Relaxed point defects in AgAlTe2 (I-42d)

Each is one defect in a periodic cell, named by the atoms that it adds and removes. Nearby atoms may have rearranged, and its site needn't be the most stable one. Unless it was free, the lattice is the bulk crystal's, which may come from another functional.

One interstitial H atom (Ag2Al2HTe4), relaxed in r2SCAN+rVV10 with the lattice free:
9
Lattice="-6.2244 0.1045 -0.1916 0.1282 -6.4142 0.0071 -2.8335 -3.1702 5.8691" pbc="T T T"
Al -3.497 -3.09 0.179
Te -4.433 -5.335 1.203
H -4.706 -2.306 1.161
Te -1.565 -1.838 1.43
Ag -5.667 -3.175 2.487
Al -2.807 -6.553 2.879
Te -7.417 -4.819 4.016
Te -4.494 -7.783 4.44
Ag -3.113 -3.383 5.458
